Relaxed structures from a DFT study of an adlayer of atomic F on Si-terminated TiSi(210) (axes b < c < a)

They can include metastable forms and reference structures, such as a clean host or a free molecule. Learned potentials proposed many of the starting structures, and made any amorphous part.

A slab (F10Si32Ti32), relaxed in rev-vdW-DF2 with the first 36 atoms held:
74
Lattice="10.9641 0 0 -4.5495 8.8918 0 0 0 25" pbc="T T F"
Si -0.157 1.901 6
Si 4.657 3.206 6
Si -2.432 6.347 6
Si 2.382 7.652 6
Ti 2.087 3.151 6.142
Ti 6.984 4.295 6.142
Ti -0.188 7.597 6.142
Ti 4.709 8.741 6.142
Ti 1.447 0.019 6.636
Ti 6.344 1.162 6.636
Ti -0.828 4.465 6.636
Ti 4.069 5.608 6.636
Si 3.774 1.107 6.778
Si 8.588 2.413 6.778
Si 1.499 5.553 6.778
Si 6.313 6.859 6.778
Si 8.401 0.67 8.426
Si 2.251 1.975 8.426
Si 6.126 5.116 8.426
Si -0.024 6.421 8.426
Ti -0.319 1.92 8.568
Ti 4.578 3.064 8.568
Ti -2.594 6.366 8.568
Ti 2.303 7.51 8.568
Ti 7.73 3.234 9.062
Ti 1.663 4.377 9.062
Ti 5.455 7.68 9.062
Ti -0.612 8.823 9.062
Si 6.182 1.181 9.204
Si -0.907 4.322 9.204
Si 3.907 5.627 9.204
Si -3.182 8.768 9.204
Si -0.155 0.744 10.852
Si 3.72 3.885 10.852
Si -2.43 5.19 10.852
Si 1.445 8.331 10.852
Ti -0.087 6.269 10.95
Ti 8.252 0.699 10.996
Ti 2.148 1.847 11.039
Ti 5.952 5.131 10.981
Ti 3.042 6.429 11.425
Ti -0.755 3.142 11.521
Si 7.636 3.112 11.613
Si 5.358 7.538 11.647
Si -0.799 8.821 11.592
Ti 5.3 1.98 11.714
Si 1.495 4.374 11.676
Ti -3.067 7.577 11.714
Si -0.907 7.066 13.208
Si 3.741 8.277 13.225
Si 6.162 4.025 13.308
Ti 1.255 8.348 13.322
Ti 10.565 0.646 13.449
Ti 3.55 3.914 13.359
Ti -2.498 5.059 13.366
Si 1.254 2.698 13.464
Ti 3.015 0.807 13.815
Ti 7.948 1.932 13.826
Ti 0.665 5.335 14.073
Si 2.914 6.31 14.071
Ti 5.444 6.33 14.053
Si 5.384 1.977 14.305
Si -3.023 7.631 14.319
Si -0.92 3.36 14.366
F 4.836 0.387 15.035
F 9.228 0.985 15.024
F 6.427 8.08 15.075
F 4.105 2.692 15.229
F -2.848 6.242 15.278
F 6.578 2.015 15.529
F -2.243 8.661 15.482
F 0.446 5.57 15.829
F 5.428 5.791 15.772
F -0.635 3.035 15.939

A slab (F10Si32Ti32), relaxed in rev-vdW-DF2 with the first 36 atoms held:
74
Lattice="10.9641 0 0 -4.5495 8.8918 0 0 0 25" pbc="T T F"
Si -0.157 1.901 6
Si 4.657 3.206 6
Si -2.432 6.347 6
Si 2.382 7.652 6
Ti 2.087 3.151 6.142
Ti 6.984 4.295 6.142
Ti -0.188 7.597 6.142
Ti 4.709 8.741 6.142
Ti 1.447 0.019 6.636
Ti 6.344 1.162 6.636
Ti -0.828 4.465 6.636
Ti 4.069 5.608 6.636
Si 3.774 1.107 6.778
Si 8.588 2.413 6.778
Si 1.499 5.553 6.778
Si 6.313 6.859 6.778
Si 8.401 0.67 8.426
Si 2.251 1.975 8.426
Si 6.126 5.116 8.426
Si -0.024 6.421 8.426
Ti -0.319 1.92 8.568
Ti 4.578 3.064 8.568
Ti -2.594 6.366 8.568
Ti 2.303 7.51 8.568
Ti 7.73 3.234 9.062
Ti 1.663 4.377 9.062
Ti 5.455 7.68 9.062
Ti -0.612 8.823 9.062
Si 6.182 1.181 9.204
Si -0.907 4.322 9.204
Si 3.907 5.627 9.204
Si -3.182 8.768 9.204
Si -0.155 0.744 10.852
Si 3.72 3.885 10.852
Si -2.43 5.19 10.852
Si 1.445 8.331 10.852
Ti 8.227 0.715 10.972
Ti 2.195 1.813 10.962
Ti 5.952 5.142 10.991
Ti -0.092 6.251 10.979
Ti 5.308 1.983 11.521
Si 7.592 3.122 11.615
Si 1.482 4.325 11.606
Si 5.317 7.56 11.598
Si -0.774 8.781 11.592
Ti -0.803 3.129 11.713
Ti 3 6.414 11.704
Ti -3.066 7.576 11.732
Si 1.367 2.535 13.263
Ti 3.511 3.856 13.348
Si 6.012 3.984 13.325
Si -0.876 7.02 13.302
Ti 1.248 8.385 13.344
Si 3.793 8.515 13.263
Ti -0.28 0.557 13.376
Ti 8.369 5.013 13.382
Ti 3.019 0.74 13.801
Ti 7.733 1.99 13.839
Ti 0.735 5.136 13.831
Ti 5.548 6.44 13.801
Si 5.139 1.905 14.233
Si -0.785 3.113 14.296
Si 3.02 6.433 14.277
Si -3.012 7.595 14.317
F 8.619 3.527 15.095
F 2.501 4.86 15.07
F 6.37 7.984 15.082
F -0.697 1.719 15.293
F -2.957 6.187 15.301
F 1.864 7.231 15.279
F 6.475 1.941 15.491
F -0.023 4.122 15.504
F 4.264 6.48 15.49
F -2.265 8.611 15.525

A slab (F10Si32Ti32), relaxed in rev-vdW-DF2 with the first 36 atoms held:
74
Lattice="10.9641 0 0 -4.5495 8.8918 0 0 0 25" pbc="T T F"
Si -0.157 1.901 6
Si 4.657 3.206 6
Si -2.432 6.347 6
Si 2.382 7.652 6
Ti 2.087 3.151 6.142
Ti 6.984 4.295 6.142
Ti -0.188 7.597 6.142
Ti 4.709 8.741 6.142
Ti 1.447 0.019 6.636
Ti 6.344 1.162 6.636
Ti -0.828 4.465 6.636
Ti 4.069 5.608 6.636
Si 3.774 1.107 6.778
Si 8.588 2.413 6.778
Si 1.499 5.553 6.778
Si 6.313 6.859 6.778
Si 8.401 0.67 8.426
Si 2.251 1.975 8.426
Si 6.126 5.116 8.426
Si -0.024 6.421 8.426
Ti -0.319 1.92 8.568
Ti 4.578 3.064 8.568
Ti -2.594 6.366 8.568
Ti 2.303 7.51 8.568
Ti 7.73 3.234 9.062
Ti 1.663 4.377 9.062
Ti 5.455 7.68 9.062
Ti -0.612 8.823 9.062
Si 6.182 1.181 9.204
Si -0.907 4.322 9.204
Si 3.907 5.627 9.204
Si -3.182 8.768 9.204
Si -0.155 0.744 10.852
Si 3.72 3.885 10.852
Si -2.43 5.19 10.852
Si 1.445 8.331 10.852
Ti 8.231 0.714 10.986
Ti 2.203 1.811 10.958
Ti 5.947 5.143 10.999
Ti -0.093 6.25 10.979
Ti 5.296 1.99 11.518
Si 7.569 3.137 11.59
Si 1.486 4.331 11.595
Si 5.326 7.553 11.601
Si -0.773 8.785 11.602
Ti -0.82 3.128 11.717
Ti 3.005 6.415 11.703
Ti -3.058 7.578 11.719
Si 1.321 2.543 13.204
Si -0.866 7.036 13.295
Si 3.824 8.483 13.281
Ti -0.258 0.539 13.381
Ti 3.488 3.824 13.368
Si 6.035 3.955 13.373
Ti 8.387 5.013 13.368
Ti 1.284 8.368 13.361
Ti 7.81 1.972 13.723
Ti 3.042 0.79 13.824
Ti 0.728 5.132 13.822
Ti 5.572 6.41 13.803
Si 5.382 1.781 14.142
Si -0.778 3.092 14.314
Si 3.033 6.398 14.27
Si -2.978 7.593 14.309
F 3.865 2.379 15.122
F 8.601 3.413 15.111
F 2.497 4.831 15.064
F 6.39 7.964 15.073
F -0.587 1.715 15.316
F -2.904 6.193 15.306
F 1.854 7.173 15.269
F -0.052 4.143 15.508
F 4.268 6.454 15.488
F -2.271 8.649 15.52

A slab (F12Si32Ti32), relaxed in rev-vdW-DF2 with the first 36 atoms held:
76
Lattice="10.9641 0 0 -4.5495 8.8918 0 0 0 25" pbc="T T F"
Si -0.157 1.901 6
Si 4.657 3.206 6
Si -2.432 6.347 6
Si 2.382 7.652 6
Ti 2.087 3.151 6.142
Ti 6.984 4.295 6.142
Ti -0.188 7.597 6.142
Ti 4.709 8.741 6.142
Ti 1.447 0.019 6.636
Ti 6.344 1.162 6.636
Ti -0.828 4.465 6.636
Ti 4.069 5.608 6.636
Si 3.774 1.107 6.778
Si 8.588 2.413 6.778
Si 1.499 5.553 6.778
Si 6.313 6.859 6.778
Si 8.401 0.67 8.426
Si 2.251 1.975 8.426
Si 6.126 5.116 8.426
Si -0.024 6.421 8.426
Ti -0.319 1.92 8.568
Ti 4.578 3.064 8.568
Ti -2.594 6.366 8.568
Ti 2.303 7.51 8.568
Ti 7.73 3.234 9.062
Ti 1.663 4.377 9.062
Ti 5.455 7.68 9.062
Ti -0.612 8.823 9.062
Si 6.182 1.181 9.204
Si -0.907 4.322 9.204
Si 3.907 5.627 9.204
Si -3.182 8.768 9.204
Si -0.155 0.744 10.852
Si 3.72 3.885 10.852
Si -2.43 5.19 10.852
Si 1.445 8.331 10.852
Ti 8.229 0.717 10.966
Ti 2.191 1.805 10.966
Ti 5.954 5.163 10.966
Ti -0.083 6.251 10.965
Si 7.578 3.118 11.59
Si 1.484 4.319 11.593
Si 5.303 7.564 11.59
Si -0.791 8.765 11.593
Ti 5.272 1.962 11.704
Ti -0.804 3.129 11.698
Ti 2.998 6.408 11.703
Ti -3.079 7.575 11.699
Si 1.364 2.519 13.251
Si 6.049 4.077 13.253
Si -0.911 6.966 13.251
Si 3.774 8.523 13.253
Ti 10.678 0.551 13.371
Ti 3.485 3.887 13.375
Ti 8.403 4.997 13.371
Ti 1.21 8.333 13.374
Ti 2.996 0.692 13.801
Ti 7.796 2.025 13.799
Ti 0.721 5.138 13.801
Ti 5.521 6.47 13.799
Si 5.283 2.01 14.282
Si -0.762 3.11 14.28
Si 3.007 6.456 14.281
Si -3.036 7.556 14.28
F 4.723 0.471 15.068
F 8.631 3.548 15.07
F 2.448 4.917 15.068
F 6.356 7.994 15.071
F -0.718 1.719 15.287
F 4.182 2.851 15.296
F -2.991 6.165 15.287
F 1.906 7.296 15.295
F 6.541 2.023 15.489
F -0.011 4.117 15.491
F 4.266 6.469 15.489
F -2.286 8.562 15.492

A slab (F12Si32Ti32), relaxed in rev-vdW-DF2 with the first 36 atoms held:
76
Lattice="10.9641 0 0 -4.5495 8.8918 0 0 0 25" pbc="T T F"
Si -0.157 1.901 6
Si 4.657 3.206 6
Si -2.432 6.347 6
Si 2.382 7.652 6
Ti 2.087 3.151 6.142
Ti 6.984 4.295 6.142
Ti -0.188 7.597 6.142
Ti 4.709 8.741 6.142
Ti 1.447 0.019 6.636
Ti 6.344 1.162 6.636
Ti -0.828 4.465 6.636
Ti 4.069 5.608 6.636
Si 3.774 1.107 6.778
Si 8.588 2.413 6.778
Si 1.499 5.553 6.778
Si 6.313 6.859 6.778
Si 8.401 0.67 8.426
Si 2.251 1.975 8.426
Si 6.126 5.116 8.426
Si -0.024 6.421 8.426
Ti -0.319 1.92 8.568
Ti 4.578 3.064 8.568
Ti -2.594 6.366 8.568
Ti 2.303 7.51 8.568
Ti 7.73 3.234 9.062
Ti 1.663 4.377 9.062
Ti 5.455 7.68 9.062
Ti -0.612 8.823 9.062
Si 6.182 1.181 9.204
Si -0.907 4.322 9.204
Si 3.907 5.627 9.204
Si -3.182 8.768 9.204
Si -0.155 0.744 10.852
Si 3.72 3.885 10.852
Si -2.43 5.19 10.852
Si 1.445 8.331 10.852
Ti 8.232 0.717 10.963
Ti 2.192 1.817 10.967
Ti 5.956 5.158 10.974
Ti -0.089 6.253 10.96
Ti -0.779 3.127 11.543
Si 7.595 3.12 11.591
Si 5.31 7.566 11.59
Si -0.784 8.781 11.596
Ti 5.289 1.973 11.694
Si 1.487 4.343 11.668
Ti 3 6.414 11.727
Ti -3.069 7.584 11.684
Si -0.906 6.981 13.235
Si 1.392 2.551 13.286
Si 6.076 4.077 13.269
Si 3.804 8.535 13.257
Ti -0.252 0.566 13.371
Ti 3.538 3.877 13.377
Ti -2.538 4.999 13.382
Ti 1.24 8.335 13.375
Ti 3.028 0.705 13.818
Ti 7.817 2.037 13.806
Ti 5.569 6.486 13.8
Ti 0.624 5.13 14.04
Si -0.773 3.074 14.123
Si 5.311 1.997 14.275
Si 3.064 6.427 14.298
Si -3 7.575 14.277
F 4.77 0.433 15.057
F 8.685 3.52 15.073
F 2.602 4.9 15.085
F 6.384 8.044 15.052
F -0.57 1.83 15.294
F 4.167 2.775 15.291
F -3.032 6.17 15.265
F 1.951 7.281 15.266
F 6.556 2.026 15.488
F 4.332 6.512 15.49
F -2.252 8.555 15.501
F 0.096 5.134 15.785

A slab (F12Si32Ti32), relaxed in rev-vdW-DF2 with the first 36 atoms held:
76
Lattice="10.9641 0 0 -4.5495 8.8918 0 0 0 25" pbc="T T F"
Si -0.157 1.901 6
Si 4.657 3.206 6
Si -2.432 6.347 6
Si 2.382 7.652 6
Ti 2.087 3.151 6.142
Ti 6.984 4.295 6.142
Ti -0.188 7.597 6.142
Ti 4.709 8.741 6.142
Ti 1.447 0.019 6.636
Ti 6.344 1.162 6.636
Ti -0.828 4.465 6.636
Ti 4.069 5.608 6.636
Si 3.774 1.107 6.778
Si 8.588 2.413 6.778
Si 1.499 5.553 6.778
Si 6.313 6.859 6.778
Si 8.401 0.67 8.426
Si 2.251 1.975 8.426
Si 6.126 5.116 8.426
Si -0.024 6.421 8.426
Ti -0.319 1.92 8.568
Ti 4.578 3.064 8.568
Ti -2.594 6.366 8.568
Ti 2.303 7.51 8.568
Ti 7.73 3.234 9.062
Ti 1.663 4.377 9.062
Ti 5.455 7.68 9.062
Ti -0.612 8.823 9.062
Si 6.182 1.181 9.204
Si -0.907 4.322 9.204
Si 3.907 5.627 9.204
Si -3.182 8.768 9.204
Si -0.155 0.744 10.852
Si 3.72 3.885 10.852
Si -2.43 5.19 10.852
Si 1.445 8.331 10.852
Ti 8.253 0.735 10.945
Ti 2.159 1.831 11.01
Ti 5.954 5.133 10.979
Ti -0.087 6.256 10.957
Ti -0.775 3.13 11.511
Si 7.616 3.12 11.613
Si 5.329 7.54 11.56
Si -0.791 8.813 11.583
Ti 5.297 1.978 11.73
Si 1.475 4.331 11.669
Ti 2.991 6.369 11.656
Ti -3.071 7.586 11.675
Si 3.751 8.392 13.092
Si -0.934 7.051 13.194
Si 6.131 4.059 13.316
Ti -2.508 5.035 13.345
Ti 10.572 0.6 13.424
Si 1.23 2.607 13.391
Ti 3.511 3.846 13.386
Ti 1.23 8.335 13.375
Ti 2.967 0.767 13.794
Ti 7.927 1.955 13.824
Ti 5.555 6.473 13.792
Ti 0.638 5.287 13.989
Si 5.352 1.998 14.318
Si -0.915 3.338 14.328
Si 3.087 6.432 14.31
Si -3.03 7.584 14.275
F 4.735 0.464 15.044
F 9.259 1.02 15.009
F 2.567 4.936 15.087
F 6.376 7.994 15.055
F 4.219 2.827 15.302
F -2.957 6.182 15.262
F 2.089 7.416 15.268
F 6.599 1.961 15.514
F 4.371 6.465 15.491
F -2.283 8.596 15.469
F 0.16 5.67 15.688
F -0.53 3.042 15.887

A slab (F14Si32Ti32), relaxed in rev-vdW-DF2 with the first 36 atoms held:
78
Lattice="10.9641 0 0 -4.5495 8.8918 0 0 0 25" pbc="T T F"
Si -0.157 1.901 6
Si 4.657 3.206 6
Si -2.432 6.347 6
Si 2.382 7.652 6
Ti 2.087 3.151 6.142
Ti 6.984 4.295 6.142
Ti -0.188 7.597 6.142
Ti 4.709 8.741 6.142
Ti 1.447 0.019 6.636
Ti 6.344 1.162 6.636
Ti -0.828 4.465 6.636
Ti 4.069 5.608 6.636
Si 3.774 1.107 6.778
Si 8.588 2.413 6.778
Si 1.499 5.553 6.778
Si 6.313 6.859 6.778
Si 8.401 0.67 8.426
Si 2.251 1.975 8.426
Si 6.126 5.116 8.426
Si -0.024 6.421 8.426
Ti -0.319 1.92 8.568
Ti 4.578 3.064 8.568
Ti -2.594 6.366 8.568
Ti 2.303 7.51 8.568
Ti 7.73 3.234 9.062
Ti 1.663 4.377 9.062
Ti 5.455 7.68 9.062
Ti -0.612 8.823 9.062
Si 6.182 1.181 9.204
Si -0.907 4.322 9.204
Si 3.907 5.627 9.204
Si -3.182 8.768 9.204
Si -0.155 0.744 10.852
Si 3.72 3.885 10.852
Si -2.43 5.19 10.852
Si 1.445 8.331 10.852
Ti 8.234 0.713 10.969
Ti 2.21 1.822 10.954
Ti -0.103 6.274 10.969
Ti 5.952 5.135 11.053
Ti 5.293 1.966 11.418
Si 7.567 3.112 11.614
Si 1.459 4.346 11.557
Si 5.336 7.552 11.596
Si -0.763 8.804 11.614
Ti -0.838 3.136 11.675
Ti 3.003 6.418 11.682
Ti -3.063 7.598 11.79
Si 1.278 2.562 13.172
Si 3.826 8.459 13.224
Si 5.88 3.594 13.32
Ti 3.404 3.905 13.332
Si -0.917 7.038 13.279
Ti 10.675 0.557 13.372
Ti 1.257 8.367 13.381
Ti 8.23 5.042 13.47
Ti 3.118 0.933 13.779
Ti 7.861 1.921 13.765
Ti 0.692 5.16 13.77
Ti 5.605 6.324 13.777
Si -0.812 3.143 14.266
Si 3.023 6.449 14.285
Si -2.884 7.832 14.509
F 3.679 2.616 15.031
F 6.803 5.315 14.963
F 4.97 0.706 15.057
F 8.608 3.559 15.059
F 2.387 4.953 15.064
F 6.455 8.033 15.117
F -0.703 1.755 15.274
F 1.954 7.369 15.277
Si 5.527 2.345 15.358
F 2.251 0.254 15.54
F -0.055 4.166 15.454
F 4.267 6.427 15.474
F -2.387 6.756 15.643
F 7.061 1.616 15.683
F 5.272 2.757 16.872

A slab (F14Si32Ti32), relaxed in rev-vdW-DF2 with the first 36 atoms held:
78
Lattice="10.9641 0 0 -4.5495 8.8918 0 0 0 25" pbc="T T F"
Si -0.157 1.901 6
Si 4.657 3.206 6
Si -2.432 6.347 6
Si 2.382 7.652 6
Ti 2.087 3.151 6.142
Ti 6.984 4.295 6.142
Ti -0.188 7.597 6.142
Ti 4.709 8.741 6.142
Ti 1.447 0.019 6.636
Ti 6.344 1.162 6.636
Ti -0.828 4.465 6.636
Ti 4.069 5.608 6.636
Si 3.774 1.107 6.778
Si 8.588 2.413 6.778
Si 1.499 5.553 6.778
Si 6.313 6.859 6.778
Si 8.401 0.67 8.426
Si 2.251 1.975 8.426
Si 6.126 5.116 8.426
Si -0.024 6.421 8.426
Ti -0.319 1.92 8.568
Ti 4.578 3.064 8.568
Ti -2.594 6.366 8.568
Ti 2.303 7.51 8.568
Ti 7.73 3.234 9.062
Ti 1.663 4.377 9.062
Ti 5.455 7.68 9.062
Ti -0.612 8.823 9.062
Si 6.182 1.181 9.204
Si -0.907 4.322 9.204
Si 3.907 5.627 9.204
Si -3.182 8.768 9.204
Si -0.155 0.744 10.852
Si 3.72 3.885 10.852
Si -2.43 5.19 10.852
Si 1.445 8.331 10.852
Ti 8.23 0.684 10.988
Ti 2.208 1.812 10.955
Ti 5.979 5.148 10.973
Ti -0.117 6.284 11.016
Ti -3.018 7.59 11.473
Si 7.604 3.084 11.638
Si 1.484 4.375 11.576
Ti 3.038 6.419 11.638
Si 5.389 7.551 11.615
Si -0.793 8.778 11.645
Ti 5.278 1.957 11.666
Ti -0.805 3.139 11.719
Si 1.321 2.625 13.156
Si 6.034 4.009 13.241
Si 3.841 8.431 13.246
Ti 3.501 3.88 13.331
Ti 8.372 4.985 13.348
Ti -0.202 0.584 13.4
Ti 1.211 8.286 13.358
Si -1.2 7.107 13.473
Ti 3.004 0.894 13.806
Ti 0.741 5.319 13.782
Ti 5.72 6.492 13.832
Ti 7.867 1.918 13.99
Si 5.33 1.939 14.285
Si 3.191 6.369 14.279
Si -0.71 3.224 14.354
F 2.586 4.817 15.022
F 7.416 5.95 15.027
F 4.873 0.374 15.073
F 3.822 2.524 15.073
F 8.718 3.601 15.14
F 1.779 7.018 15.118
F 6.674 8.123 15.082
F -0.307 1.911 15.329
Si -2.625 7.592 15.35
F 8.318 0.99 15.519
F 0.021 4.348 15.484
F 6.218 2.377 15.62
F 4.285 6.518 15.583
F 2.275 0.347 15.695
F -2.462 7.121 16.862

A slab (F14Si32Ti32), relaxed in rev-vdW-DF2 with the first 36 atoms held:
78
Lattice="10.9641 0 0 -4.5495 8.8918 0 0 0 25" pbc="T T F"
Si -0.157 1.901 6
Si 4.657 3.206 6
Si -2.432 6.347 6
Si 2.382 7.652 6
Ti 2.087 3.151 6.142
Ti 6.984 4.295 6.142
Ti -0.188 7.597 6.142
Ti 4.709 8.741 6.142
Ti 1.447 0.019 6.636
Ti 6.344 1.162 6.636
Ti -0.828 4.465 6.636
Ti 4.069 5.608 6.636
Si 3.774 1.107 6.778
Si 8.588 2.413 6.778
Si 1.499 5.553 6.778
Si 6.313 6.859 6.778
Si 8.401 0.67 8.426
Si 2.251 1.975 8.426
Si 6.126 5.116 8.426
Si -0.024 6.421 8.426
Ti -0.319 1.92 8.568
Ti 4.578 3.064 8.568
Ti -2.594 6.366 8.568
Ti 2.303 7.51 8.568
Ti 7.73 3.234 9.062
Ti 1.663 4.377 9.062
Ti 5.455 7.68 9.062
Ti -0.612 8.823 9.062
Si 6.182 1.181 9.204
Si -0.907 4.322 9.204
Si 3.907 5.627 9.204
Si -3.182 8.768 9.204
Si -0.155 0.744 10.852
Si 3.72 3.885 10.852
Si -2.43 5.19 10.852
Si 1.445 8.331 10.852
Ti 2.212 1.814 10.927
Ti -0.062 6.259 10.927
Ti 8.234 0.723 10.969
Ti 5.959 5.169 10.97
Ti 5.26 1.922 11.597
Si 7.577 3.109 11.6
Si 1.457 4.309 11.559
Ti 2.984 6.367 11.598
Si 5.301 7.555 11.6
Si -0.818 8.755 11.559
Ti -0.847 3.143 11.733
Ti -3.123 7.589 11.733
Si 1.268 2.531 13.148
Si 5.949 3.924 13.137
Si -1.007 6.977 13.148
Si 3.674 8.37 13.137
Ti 3.428 3.837 13.333
Ti 1.152 8.283 13.334
Ti 10.437 0.636 13.616
Ti 8.162 5.082 13.616
Ti 2.997 0.787 13.749
Ti 0.721 5.233 13.748
Ti 7.824 1.955 13.828
Ti 5.549 6.401 13.828
Si 5.316 1.913 14.225
Si 3.039 6.362 14.227
Si -0.755 3.29 14.369
Si -3.03 7.737 14.369
F 4.759 0.337 15.008
F 2.484 4.785 15.008
F 8.894 0.801 15.06
F 3.961 2.57 15.116
F 6.62 5.248 15.06
F 1.687 7.02 15.12
F 8.657 3.499 15.172
F 6.382 7.945 15.172
F -0.155 2.093 15.395
F -2.43 6.541 15.397
F 2.163 0.063 15.479
F 6.421 2.05 15.509
F -0.112 4.507 15.478
F 4.147 6.496 15.509

A slab (F16Si32Ti32), relaxed in rev-vdW-DF2 with the first 36 atoms held:
80
Lattice="10.9641 0 0 -4.5495 8.8918 0 0 0 25" pbc="T T F"
Si -0.157 1.901 6
Si 4.657 3.206 6
Si -2.432 6.347 6
Si 2.382 7.652 6
Ti 2.087 3.151 6.142
Ti 6.984 4.295 6.142
Ti -0.188 7.597 6.142
Ti 4.709 8.741 6.142
Ti 1.447 0.019 6.636
Ti 6.344 1.162 6.636
Ti -0.828 4.465 6.636
Ti 4.069 5.608 6.636
Si 3.774 1.107 6.778
Si 8.588 2.413 6.778
Si 1.499 5.553 6.778
Si 6.313 6.859 6.778
Si 8.401 0.67 8.426
Si 2.251 1.975 8.426
Si 6.126 5.116 8.426
Si -0.024 6.421 8.426
Ti -0.319 1.92 8.568
Ti 4.578 3.064 8.568
Ti -2.594 6.366 8.568
Ti 2.303 7.51 8.568
Ti 7.73 3.234 9.062
Ti 1.663 4.377 9.062
Ti 5.455 7.68 9.062
Ti -0.612 8.823 9.062
Si 6.182 1.181 9.204
Si -0.907 4.322 9.204
Si 3.907 5.627 9.204
Si -3.182 8.768 9.204
Si -0.155 0.744 10.852
Si 3.72 3.885 10.852
Si -2.43 5.19 10.852
Si 1.445 8.331 10.852
Ti 8.25 0.651 10.997
Ti 5.985 5.114 10.986
Ti -0.087 6.291 11.021
Ti 2.127 1.846 11.102
Ti -0.755 3.161 11.43
Ti 3.022 6.431 11.441
Ti -3.032 7.578 11.466
Si 7.665 3.059 11.586
Si 5.356 7.515 11.589
Si -0.775 8.859 11.58
Si 1.514 4.379 11.688
Ti 5.314 1.991 11.789
Si -1.204 7.204 13.176
Si 6.27 4.025 13.297
Ti -2.261 4.796 13.348
Si 3.805 8.077 13.292
Ti 10.648 0.466 13.38
Si 0.867 2.731 13.371
Ti 1.166 8.217 13.384
Ti 3.495 3.624 13.515
Ti 8.044 1.845 13.748
Ti 2.881 0.799 13.839
Ti 5.989 6.503 13.808
Ti 0.91 5.454 13.915
Si 5.532 1.911 14.4
F -1.09 5.83 14.661
F 9.513 1.222 14.94
F 2.682 2.41 15.021
F 2.875 5.141 14.957
F 1.197 7.089 14.988
F 4.726 0.561 15.113
F -1.743 3.564 15.191
F 4.897 3.05 15.427
F 7.37 6.586 15.444
F 6.892 1.681 15.478
Si -0.132 3.054 15.479
Si -3.804 8.297 15.483
Si 4.224 6.142 15.656
F -2.213 8.696 15.778
F 0.523 4.497 15.962
F 3.385 7.328 16.334
F -0.159 2.317 16.881
F 4.545 5.209 16.918
F 6.538 8.433 16.947

A slab (F16Si32Ti32), relaxed in rev-vdW-DF2 with the first 36 atoms held:
80
Lattice="10.9641 0 0 -4.5495 8.8918 0 0 0 25" pbc="T T F"
Si -0.157 1.901 6
Si 4.657 3.206 6
Si -2.432 6.347 6
Si 2.382 7.652 6
Ti 2.087 3.151 6.142
Ti 6.984 4.295 6.142
Ti -0.188 7.597 6.142
Ti 4.709 8.741 6.142
Ti 1.447 0.019 6.636
Ti 6.344 1.162 6.636
Ti -0.828 4.465 6.636
Ti 4.069 5.608 6.636
Si 3.774 1.107 6.778
Si 8.588 2.413 6.778
Si 1.499 5.553 6.778
Si 6.313 6.859 6.778
Si 8.401 0.67 8.426
Si 2.251 1.975 8.426
Si 6.126 5.116 8.426
Si -0.024 6.421 8.426
Ti -0.319 1.92 8.568
Ti 4.578 3.064 8.568
Ti -2.594 6.366 8.568
Ti 2.303 7.51 8.568
Ti 7.73 3.234 9.062
Ti 1.663 4.377 9.062
Ti 5.455 7.68 9.062
Ti -0.612 8.823 9.062
Si 6.182 1.181 9.204
Si -0.907 4.322 9.204
Si 3.907 5.627 9.204
Si -3.182 8.768 9.204
Si -0.155 0.744 10.852
Si 3.72 3.885 10.852
Si -2.43 5.19 10.852
Si 1.445 8.331 10.852
Ti 8.259 0.651 11.028
Ti 2.155 1.87 11.03
Ti 5.984 5.098 11.028
Ti -0.118 6.316 11.03
Ti 5.331 2.021 11.467
Ti -0.722 3.141 11.465
Ti 3.057 6.467 11.466
Ti -2.998 7.587 11.466
Si 7.672 3.072 11.665
Si 1.497 4.424 11.666
Si 5.396 7.518 11.663
Si -0.778 8.87 11.665
Ti 10.69 0.517 13.325
Ti 3.47 3.919 13.327
Ti 8.419 4.967 13.326
Ti 1.196 8.367 13.328
Si 1.055 2.788 13.468
Si 6.087 3.672 13.471
Si -1.221 7.236 13.466
Si 3.812 8.116 13.47
Ti 3.168 1.169 13.818
Ti 8.285 1.873 13.814
Ti 0.888 5.614 13.818
Ti 6.016 6.327 13.814
F 5.092 0.801 15.057
F 9.885 1.409 15.064
F 3.713 2.745 15.063
F -1.857 3.659 15.055
F 2.816 5.247 15.059
F 7.612 5.853 15.066
F 1.43 7.189 15.059
F -4.129 8.103 15.059
Si 5.721 2.379 15.422
Si -0.211 3.241 15.419
Si 3.445 6.825 15.421
Si -2.481 7.687 15.421
F 2.421 0.443 15.706
F 7.264 1.703 15.705
F 0.147 4.888 15.704
F 4.988 6.152 15.705
F 5.37 2.66 16.949
F -0.182 2.795 16.948
F 3.092 7.114 16.946
F -2.445 7.238 16.948
